Relaxed structures from a DFT study of GaMe3 adsorbed on hydroxylated monoclinic ZrO2(-111), with 4.5 bridging OH per nm²

They can include metastable forms and reference structures, such as a clean host or a free molecule. Learned potentials proposed many of the starting structures, and made any amorphous part.

A slab (C3GaH21O78Zr36), relaxed in r2SCAN+rVV10 with the first 45 atoms held:
139
Lattice="11.9703 0 0 -4.9808 11.1149 0 0 0 31" pbc="T T F"
H 0.136 2.003 5.001
H 6.455 5.707 5.001
H 0.808 9.414 5
H 7.439 2.711 5.131
H 1.79 6.416 5.131
H -3.862 10.115 5.135
O -0.314 2.757 5.399
O 6.005 6.461 5.4
O 0.357 10.167 5.4
O 7.946 3.331 5.665
O 2.297 7.037 5.664
O -3.355 10.739 5.665
O 10.665 0.424 6.316
O 5.014 4.129 6.315
O -0.636 7.834 6.316
O 4.149 0.677 6.63
O 8.146 0.699 6.563
Zr 9.684 2.355 6.648
O -1.501 4.382 6.631
O 2.496 4.404 6.561
Zr 4.033 6.059 6.648
O -3.155 8.109 6.562
O 4.819 8.087 6.63
Zr -1.617 9.764 6.647
Zr 3.741 2.632 7.046
Zr -1.91 6.337 7.046
Zr 4.411 10.042 7.046
Zr 6.226 0.108 7.101
Zr 0.575 3.813 7.1
Zr 6.894 7.518 7.101
O 1.75 2.014 7.175
O 8.07 5.719 7.178
O 2.42 9.424 7.178
Zr 0.501 0.4 7.405
Zr 6.821 4.106 7.405
Zr 1.17 7.811 7.405
O 5.89 2.14 7.743
O 0.24 5.845 7.743
O 6.559 9.55 7.743
O -0.659 2.231 8.026
O 5.661 5.936 8.027
O 0.011 9.641 8.027
O 8.57 3.07 8.241
O 2.919 6.775 8.241
O -2.731 10.48 8.24
O 3.79 2.999 8.995
O -1.847 6.724 8.992
O 4.462 10.418 8.983
O 6.677 0.198 9.309
O 1.035 3.895 9.33
O 7.355 7.597 9.31
O 0.248 0.318 9.542
O 6.561 4.018 9.545
O 0.91 7.722 9.543
Zr 5.555 2.032 9.848
Zr 6.232 9.436 9.839
Zr -0.097 5.742 9.87
O 4.24 0.462 10.037
O -1.402 4.176 10.027
O 4.919 7.876 10.035
Zr 0.396 9.742 10.14
Zr -0.279 2.339 10.169
Zr 6.041 6.04 10.167
Zr 8.618 3.559 10.258
Zr 2.971 7.249 10.256
Zr -2.687 10.958 10.28
O 9.736 1.738 10.395
O 4.084 5.421 10.4
O -1.55 9.144 10.441
Zr 8.427 0.171 10.574
Zr 2.772 3.856 10.603
Zr -2.865 7.565 10.586
O 1.775 1.855 10.914
O 8.107 5.584 10.882
O 2.458 9.281 10.861
O 7.299 1.994 11.11
O 1.653 5.695 11.119
O -4.008 9.394 11.094
O 5.243 10.369 11.415
O 4.547 2.889 11.457
O -1.101 6.619 11.473
O -0.233 2.793 12.198
O 6.074 6.462 12.185
O 0.481 10.278 12.16
O 8.982 3.649 12.389
O 3.337 7.358 12.391
O -2.39 11.044 12.475
O 8.103 0.04 12.67
O 2.428 3.737 12.708
O -3.181 7.464 12.692
Zr 7.824 5.474 13.023
Zr 2.231 9.169 13.006
Zr 1.502 1.771 13.063
O 0.911 7.61 13.237
Zr 7.795 2.086 13.329
O 6.59 3.871 13.312
Zr 2.079 5.78 13.337
Zr -3.59 9.423 13.348
Zr 4.592 3.256 13.402
Zr 5.248 10.653 13.365
Zr -1.074 7.019 13.45
O 0.295 0.135 13.572
O 6.373 8.834 13.594
Zr -0.56 10.981 13.708
O 9.835 1.512 13.794
Zr -1.353 3.573 13.779
O 0.146 5.213 13.779
O 4.175 5.203 13.797
Zr 4.955 7.232 13.772
O 5.867 1.486 13.854
O -1.516 9.086 13.897
O 3.333 1.703 14.09
O -2.346 5.474 14.083
O 3.968 9.189 14.148
O 6.739 6.339 14.745
O 1.136 9.959 14.707
O 0.364 2.634 14.767
O 8.696 3.152 15.033
O 2.967 6.843 15.009
H 7.309 6.996 15.173
H 1.648 10.516 15.3
H 0.139 1.907 15.359
H 8.25 3.902 15.444
H 2.509 7.577 15.435
O -3.636 8.97 15.441
H -0.178 7.84 15.741
H -1.544 6.651 15.934
H 7.476 9.09 15.858
H 2.893 0.315 16.018
H -0.428 10.779 16.249
C -0.982 7.474 16.393
C -1.449 10.808 16.654
Ga -2.199 8.975 16.893
H -0.491 7.022 17.259
H 3.619 0.247 17.593
H 8.031 7.739 18.359
C -3.4 8.687 18.438
H -4.139 9.487 18.539
H -2.836 8.657 19.373

A slab (C3GaH21O78Zr36), relaxed in r2SCAN+rVV10 with the first 45 atoms held:
139
Lattice="11.9703 0 0 -4.9808 11.1149 0 0 0 31" pbc="T T F"
H 0.136 2.003 5.001
H 6.455 5.707 5.001
H 0.808 9.414 5
H 7.439 2.711 5.131
H 1.79 6.416 5.131
H -3.862 10.115 5.135
O -0.314 2.757 5.399
O 6.005 6.461 5.4
O 0.357 10.167 5.4
O 7.946 3.331 5.665
O 2.297 7.037 5.664
O -3.355 10.739 5.665
O 10.665 0.424 6.316
O 5.014 4.129 6.315
O -0.636 7.834 6.316
O 4.149 0.677 6.63
O 8.146 0.699 6.563
Zr 9.684 2.355 6.648
O -1.501 4.382 6.631
O 2.496 4.404 6.561
Zr 4.033 6.059 6.648
O -3.155 8.109 6.562
O 4.819 8.087 6.63
Zr -1.617 9.764 6.647
Zr 3.741 2.632 7.046
Zr -1.91 6.337 7.046
Zr 4.411 10.042 7.046
Zr 6.226 0.108 7.101
Zr 0.575 3.813 7.1
Zr 6.894 7.518 7.101
O 1.75 2.014 7.175
O 8.07 5.719 7.178
O 2.42 9.424 7.178
Zr 0.501 0.4 7.405
Zr 6.821 4.106 7.405
Zr 1.17 7.811 7.405
O 5.89 2.14 7.743
O 0.24 5.845 7.743
O 6.559 9.55 7.743
O -0.659 2.231 8.026
O 5.661 5.936 8.027
O 0.011 9.641 8.027
O 8.57 3.07 8.241
O 2.919 6.775 8.241
O -2.731 10.48 8.24
O 3.794 3.01 8.981
O -1.86 6.706 8.994
O 4.473 10.429 8.993
O 6.687 0.188 9.311
O 1.026 3.904 9.307
O 7.355 7.601 9.332
O 0.24 0.312 9.542
O 6.568 4.023 9.544
O 0.91 7.724 9.546
Zr 5.563 2.026 9.839
Zr -0.095 5.736 9.846
Zr 6.222 9.448 9.87
O 4.25 0.465 10.028
O -1.41 4.167 10.032
O 4.919 7.88 10.027
Zr -0.274 2.333 10.141
Zr 6.04 6.043 10.172
Zr 0.391 9.746 10.167
Zr 8.616 3.547 10.28
Zr 2.968 7.265 10.258
Zr -2.678 10.958 10.253
O 9.753 1.732 10.443
O 4.086 5.443 10.397
O -1.566 9.128 10.403
Zr 8.437 0.154 10.588
Zr 2.777 3.876 10.571
Zr -2.878 7.562 10.601
O 1.788 1.873 10.857
O 8.095 5.56 10.915
O 2.457 9.291 10.882
O 7.296 1.983 11.092
O 1.648 5.701 11.106
O -3.997 9.404 11.117
O 4.563 2.947 11.414
O -1.107 6.591 11.454
O 5.221 10.316 11.479
O -0.186 2.876 12.159
O 6.08 6.496 12.207
O 0.428 10.175 12.185
O 3.329 7.358 12.386
O -2.304 11.071 12.387
O 8.932 3.635 12.477
O 8.122 0.055 12.697
O 2.45 3.748 12.669
O -3.221 7.45 12.706
Zr 1.566 1.766 13.002
Zr 2.178 9.18 13.022
Zr 7.82 5.469 13.062
O 0.243 0.207 13.217
Zr 7.714 2.016 13.345
Zr 2.14 5.796 13.321
O 0.936 7.582 13.303
Zr -3.564 9.497 13.324
Zr 4.58 3.253 13.363
Zr -1.062 6.967 13.397
O 6.607 3.842 13.488
Zr 5.255 10.728 13.456
O 5.708 1.431 13.609
Zr -1.228 3.576 13.709
O 0.209 5.197 13.848
O 4.18 5.229 13.775
Zr 4.964 7.265 13.791
O -1.476 8.914 13.803
O 6.488 8.937 13.838
Zr -0.69 10.946 13.772
O 9.791 1.675 13.896
O 3.3 1.782 14.146
O -2.328 5.424 14.102
O 3.986 9.169 14.077
O 0.47 2.549 14.704
O 1.094 10.045 14.746
O 6.696 6.327 14.766
O 3.032 6.856 15.028
O -2.688 10.555 15.008
H 1.656 10.706 15.178
H 0.984 3.096 15.306
H 1.834 0.177 15.428
O 7.675 1.613 15.444
H 7.195 6.896 15.36
H 2.583 7.603 15.441
H 11.12 0.439 15.746
H 6.819 1.749 15.862
H 4.748 10.392 15.93
H 9.232 4.07 16.056
H -1.075 3.413 16.245
C 10.308 0.086 16.395
C 9.881 3.433 16.665
Ga 9.114 1.606 16.894
H 5.805 10.735 17.262
H 9.987 3.962 17.616
H 7.367 0.388 18.369
C 7.915 1.332 18.443
H 7.184 2.14 18.541
H 8.481 1.3 19.377

A slab (C3GaH21O78Zr36), relaxed in r2SCAN+rVV10 with the first 45 atoms held:
139
Lattice="11.9703 0 0 -4.9808 11.1149 0 0 0 31" pbc="T T F"
H 0.136 2.003 5.001
H 6.455 5.707 5.001
H 0.808 9.414 5
H 7.439 2.711 5.131
H 1.79 6.416 5.131
H -3.862 10.115 5.135
O -0.314 2.757 5.399
O 6.005 6.461 5.4
O 0.357 10.167 5.4
O 7.946 3.331 5.665
O 2.297 7.037 5.664
O -3.355 10.739 5.665
O 10.665 0.424 6.316
O 5.014 4.129 6.315
O -0.636 7.834 6.316
O 4.149 0.677 6.63
O 8.146 0.699 6.563
Zr 9.684 2.355 6.648
O -1.501 4.382 6.631
O 2.496 4.404 6.561
Zr 4.033 6.059 6.648
O -3.155 8.109 6.562
O 4.819 8.087 6.63
Zr -1.617 9.764 6.647
Zr 3.741 2.632 7.046
Zr -1.91 6.337 7.046
Zr 4.411 10.042 7.046
Zr 6.226 0.108 7.101
Zr 0.575 3.813 7.1
Zr 6.894 7.518 7.101
O 1.75 2.014 7.175
O 8.07 5.719 7.178
O 2.42 9.424 7.178
Zr 0.501 0.4 7.405
Zr 6.821 4.106 7.405
Zr 1.17 7.811 7.405
O 5.89 2.14 7.743
O 0.24 5.845 7.743
O 6.559 9.55 7.743
O -0.659 2.231 8.026
O 5.661 5.936 8.027
O 0.011 9.641 8.027
O 8.57 3.07 8.241
O 2.919 6.775 8.241
O -2.731 10.48 8.24
O 3.794 3.01 8.981
O -1.86 6.706 8.994
O 4.474 10.428 8.993
O 6.687 0.187 9.311
O 1.026 3.903 9.307
O 7.355 7.6 9.332
O 0.24 0.312 9.542
O 6.568 4.022 9.544
O 0.91 7.724 9.546
Zr 5.563 2.026 9.839
Zr -0.095 5.736 9.846
Zr 6.223 9.448 9.87
O 4.25 0.465 10.028
O -1.41 4.167 10.033
O 4.919 7.879 10.028
Zr -0.274 2.333 10.141
Zr 6.04 6.043 10.172
Zr 0.391 9.746 10.167
Zr 8.616 3.547 10.28
Zr 2.968 7.265 10.258
Zr -2.679 10.958 10.253
O 9.753 1.732 10.443
O 4.086 5.442 10.396
O -1.567 9.128 10.403
Zr 8.437 0.153 10.588
Zr 2.776 3.875 10.571
Zr -2.878 7.561 10.601
O 1.788 1.873 10.857
O 8.095 5.559 10.915
O 2.457 9.291 10.882
O 7.296 1.983 11.093
O 1.647 5.7 11.106
O -3.997 9.404 11.117
O 4.563 2.947 11.414
O -1.107 6.591 11.454
O 5.221 10.316 11.479
O -0.187 2.874 12.16
O 6.08 6.494 12.207
O 0.427 10.174 12.185
O 3.329 7.357 12.386
O -2.305 11.07 12.387
O 8.931 3.634 12.477
O 8.122 0.054 12.696
O 2.45 3.748 12.669
O -3.221 7.449 12.705
Zr 1.566 1.765 13.002
Zr 2.178 9.179 13.021
Zr 7.82 5.468 13.062
O 0.243 0.207 13.217
Zr 7.713 2.014 13.345
Zr 2.14 5.795 13.321
O 0.936 7.581 13.303
Zr -3.564 9.496 13.324
Zr 4.579 3.252 13.364
Zr -1.062 6.966 13.396
O 6.607 3.84 13.491
Zr 5.254 10.727 13.455
O 5.707 1.429 13.607
Zr -1.229 3.575 13.71
O 0.208 5.196 13.849
O 4.18 5.228 13.775
Zr 4.964 7.264 13.79
O -1.476 8.913 13.803
O 6.488 8.935 13.837
Zr -0.69 10.945 13.772
O 9.79 1.673 13.897
O 3.3 1.782 14.146
O -2.328 5.423 14.102
O 3.986 9.168 14.076
O 0.47 2.547 14.705
O 1.094 10.044 14.745
O 6.695 6.326 14.766
O 3.032 6.856 15.028
O -2.689 10.553 15.008
H 1.658 10.704 15.176
H 0.983 3.094 15.307
H 1.832 0.174 15.428
O 7.673 1.597 15.442
H 7.194 6.894 15.362
H 2.584 7.603 15.442
H 11.125 0.434 15.744
H 6.818 1.734 15.863
H 4.765 10.374 15.933
H 9.229 4.043 16.03
H -1.078 3.391 16.246
C 10.316 0.076 16.395
C 9.873 3.416 16.656
Ga 9.112 1.589 16.891
H 5.818 10.733 17.263
H 9.967 3.961 17.599
H 7.368 0.356 18.355
C 7.914 1.3 18.439
H 7.182 2.106 18.547
H 8.481 1.259 19.372

A slab (C3GaH21O78Zr36), relaxed in r2SCAN+rVV10 with the first 45 atoms held:
139
Lattice="11.9703 0 0 -4.9808 11.1149 0 0 0 31" pbc="T T F"
H 0.136 2.003 5.001
H 6.455 5.707 5.001
H 0.808 9.414 5
H 7.439 2.711 5.131
H 1.79 6.416 5.131
H -3.862 10.115 5.135
O -0.314 2.757 5.399
O 6.005 6.461 5.4
O 0.357 10.167 5.4
O 7.946 3.331 5.665
O 2.297 7.037 5.664
O -3.355 10.739 5.665
O 10.665 0.424 6.316
O 5.014 4.129 6.315
O -0.636 7.834 6.316
O 4.149 0.677 6.63
O 8.146 0.699 6.563
Zr 9.684 2.355 6.648
O -1.501 4.382 6.631
O 2.496 4.404 6.561
Zr 4.033 6.059 6.648
O -3.155 8.109 6.562
O 4.819 8.087 6.63
Zr -1.617 9.764 6.647
Zr 3.741 2.632 7.046
Zr -1.91 6.337 7.046
Zr 4.411 10.042 7.046
Zr 6.226 0.108 7.101
Zr 0.575 3.813 7.1
Zr 6.894 7.518 7.101
O 1.75 2.014 7.175
O 8.07 5.719 7.178
O 2.42 9.424 7.178
Zr 0.501 0.4 7.405
Zr 6.821 4.106 7.405
Zr 1.17 7.811 7.405
O 5.89 2.14 7.743
O 0.24 5.845 7.743
O 6.559 9.55 7.743
O -0.659 2.231 8.026
O 5.661 5.936 8.027
O 0.011 9.641 8.027
O 8.57 3.07 8.241
O 2.919 6.775 8.241
O -2.731 10.48 8.24
O 3.789 3.001 8.994
O -1.847 6.722 8.992
O 4.461 10.415 8.985
O 6.678 0.197 9.308
O 1.035 3.896 9.33
O 7.354 7.597 9.31
O 0.248 0.317 9.542
O 6.561 4.017 9.546
O 0.911 7.722 9.543
Zr 5.556 2.03 9.847
Zr 6.231 9.437 9.841
Zr -0.095 5.74 9.866
O 4.239 0.464 10.034
O -1.402 4.176 10.033
O 4.919 7.875 10.041
Zr 0.397 9.742 10.138
Zr -0.28 2.337 10.17
Zr 6.04 6.038 10.166
Zr 8.617 3.555 10.261
Zr 2.97 7.252 10.259
Zr -2.687 10.957 10.278
O 9.736 1.736 10.394
O 4.082 5.424 10.401
O -1.55 9.144 10.441
Zr 8.427 0.169 10.579
Zr 2.771 3.857 10.602
Zr -2.868 7.566 10.584
O 1.775 1.853 10.914
O 8.109 5.582 10.883
O 2.458 9.28 10.868
O 7.3 1.992 11.111
O 1.65 5.698 11.123
O -4.008 9.394 11.094
O 4.545 2.894 11.449
O 5.246 10.369 11.42
O -1.092 6.626 11.47
O 0.49 10.287 12.149
O -0.235 2.788 12.199
O 6.077 6.458 12.183
O 8.978 3.644 12.393
O 3.322 7.359 12.397
O -2.388 11.04 12.477
O 8.104 0.035 12.677
O 2.424 3.736 12.704
O -3.18 7.462 12.689
Zr 7.822 5.468 13.025
Zr 2.229 9.179 13.02
Zr 1.499 1.77 13.065
Zr 7.793 2.079 13.342
O 6.592 3.869 13.331
Zr 2.087 5.778 13.341
O 0.92 7.605 13.301
Zr 4.588 3.252 13.393
Zr -1.076 7.009 13.438
Zr -3.584 9.419 13.354
Zr 5.25 10.649 13.373
O 0.299 0.132 13.577
O 6.385 8.831 13.605
Zr -0.561 10.993 13.689
O 5.849 1.48 13.791
O 9.839 1.508 13.792
Zr -1.354 3.568 13.781
O 0.145 5.206 13.773
O 4.176 5.202 13.777
Zr 4.961 7.231 13.771
O -1.509 9.074 13.906
O 3.323 1.713 14.095
O -2.346 5.476 14.087
O 3.977 9.172 14.137
O 6.74 6.337 14.747
O 1.101 9.99 14.705
O 0.362 2.634 14.77
O 8.705 3.15 15.036
O 3.018 6.826 15.029
H 7.308 6.995 15.175
H 0.778 9.323 15.322
H 0.137 1.907 15.361
H 8.257 3.896 15.45
H 2.61 7.574 15.478
O -3.607 8.975 15.453
H -0.127 7.627 15.78
H 7.512 9.094 15.884
H 2.916 0.341 16.024
H -1.576 6.61 16.04
H -0.379 10.937 16.311
C -0.975 7.431 16.453
C -1.415 10.845 16.661
Ga -2.142 9 16.873
H -0.525 7.017 17.36
H 3.564 0.246 17.625
H 8.106 7.774 18.372
C -3.325 8.723 18.436
H -4.062 9.524 18.54
H -2.75 8.701 19.365

A slab (H12O78Zr36), relaxed in r2SCAN+rVV10 with the first 45 atoms held:
126
Lattice="11.9703 0 0 -4.9808 11.1149 0 0 0 27" pbc="T T F"
H 0.136 2.003 5.001
H 6.455 5.707 5.001
H 0.808 9.414 5
H 7.439 2.711 5.131
H 1.79 6.416 5.131
H -3.862 10.115 5.135
O -0.314 2.757 5.399
O 6.005 6.461 5.4
O 0.357 10.167 5.4
O 7.946 3.331 5.665
O 2.297 7.037 5.664
O -3.355 10.739 5.665
O 10.665 0.424 6.316
O 5.014 4.129 6.315
O -0.636 7.834 6.316
O 4.149 0.677 6.63
O 8.146 0.699 6.563
Zr 9.684 2.355 6.648
O -1.501 4.382 6.631
O 2.496 4.404 6.561
Zr 4.033 6.059 6.648
O -3.155 8.109 6.562
O 4.819 8.087 6.63
Zr -1.617 9.764 6.647
Zr 3.741 2.632 7.046
Zr -1.91 6.337 7.046
Zr 4.411 10.042 7.046
Zr 6.226 0.108 7.101
Zr 0.575 3.813 7.1
Zr 6.894 7.518 7.101
O 1.75 2.014 7.175
O 8.07 5.719 7.178
O 2.42 9.424 7.178
Zr 0.501 0.4 7.405
Zr 6.821 4.106 7.405
Zr 1.17 7.811 7.405
O 5.89 2.14 7.743
O 0.24 5.845 7.743
O 6.559 9.55 7.743
O -0.659 2.231 8.026
O 5.661 5.936 8.027
O 0.011 9.641 8.027
O 8.57 3.07 8.241
O 2.919 6.775 8.241
O -2.731 10.48 8.24
O 3.79 2.998 9
O -1.847 6.728 8.989
O 4.459 10.424 8.979
O 6.678 0.2 9.308
O 1.04 3.892 9.333
O 7.349 7.589 9.303
O 0.247 0.325 9.54
O 6.562 4.019 9.547
O 0.912 7.718 9.542
Zr 5.553 2.03 9.85
Zr 6.232 9.436 9.837
Zr -0.092 5.738 9.859
O 4.241 0.461 10.041
O -1.4 4.178 10.022
O 4.92 7.872 10.04
Zr 0.399 9.738 10.127
Zr -0.278 2.338 10.175
Zr 6.042 6.037 10.171
Zr 8.619 3.566 10.259
Zr 2.974 7.247 10.258
Zr -2.693 10.95 10.285
O 9.736 1.745 10.405
O 4.083 5.416 10.406
O -1.542 9.142 10.444
Zr 8.427 0.174 10.572
Zr 2.774 3.849 10.612
Zr -2.879 7.579 10.58
O 1.778 1.848 10.927
O 8.109 5.592 10.887
O 2.462 9.277 10.864
O 7.302 2.003 11.112
O 1.653 5.69 11.128
O -4.01 9.395 11.059
O 5.23 10.37 11.404
O 4.549 2.88 11.47
O -1.1 6.62 11.456
O 0.501 10.282 12.138
O -0.225 2.813 12.202
O 6.077 6.451 12.192
O 8.99 3.674 12.396
O 3.341 7.359 12.396
O -2.386 11.024 12.488
O 8.101 0.045 12.672
O 2.438 3.726 12.724
O -3.176 7.482 12.69
Zr 7.832 5.49 13.034
Zr 2.234 9.173 13.012
Zr 1.508 1.763 13.075
Zr 7.801 2.1 13.326
O 6.595 3.881 13.329
Zr 2.096 5.778 13.342
O 0.926 7.613 13.255
Zr 4.596 3.244 13.415
Zr -1.067 7.027 13.401
Zr -3.598 9.425 13.433
Zr 5.242 10.659 13.352
O 0.272 0.152 13.52
O 6.354 8.834 13.561
Zr -0.555 10.958 13.662
O 5.875 1.485 13.849
O 9.831 1.523 13.79
Zr -1.345 3.587 13.783
O 0.157 5.228 13.8
O 4.18 5.196 13.805
Zr 4.961 7.24 13.774
O -1.46 9.057 13.929
O 3.34 1.671 14.133
O -2.327 5.51 14.11
O 3.96 9.197 14.156
O 1.102 9.984 14.73
O 0.36 2.631 14.774
O 6.749 6.367 14.755
O 8.711 3.17 15.036
O 2.986 6.845 15.019
H 7.299 7.033 15.195
H 1.627 10.606 15.246
H 0.125 1.896 15.352
H 8.27 3.925 15.444
H 2.536 7.594 15.425
O -3.639 9.207 15.441
H 7.503 9.362 15.902

The free adsorbate (C3GaH9), relaxed in r2SCAN+rVV10:
13
C3GaH9
Ga -0.012 0.002 -0.005
C 0.59 1.824 -0.402
H 0.019 2.207 -1.254
H 1.645 1.865 -0.677
H 0.413 2.505 0.432
C 0.941 -1.524 -0.783
H 1.24 -1.324 -1.814
H 0.359 -2.446 -0.757
H 1.861 -1.698 -0.218
C -1.544 -0.298 1.18
H -1.18 -0.619 2.161
H -2.144 0.601 1.33
H -2.189 -1.096 0.807
